Relaxed crystal structures

TaS5 (P21/m), relaxed in r2SCAN+rVV10:
{"group": "P2_1/m", "cell": {"a": 3.459, "b": 11.832, "c": 6.506, "beta": 105.35}, "sites": [["Ta", "2e", 0.2309, 0.25, 0.0852], ["S", "2e", 0.5837, 0.25, 0.8077], ["S", "4f", 0.147, 0.0499, 0.9227], ["S", "4f", 0.1451, 0.6628, 0.6651]]}

FeTe (Cmme), relaxed in r2SCAN+rVV10:
{"group": "Cmme", "cell": {"a": 5.499, "b": 5.883, "c": 6.217}, "sites": [["Fe", "4a", 0.25, 0, 0], ["Te", "4g", 0, 0.25, 0.2675]]}
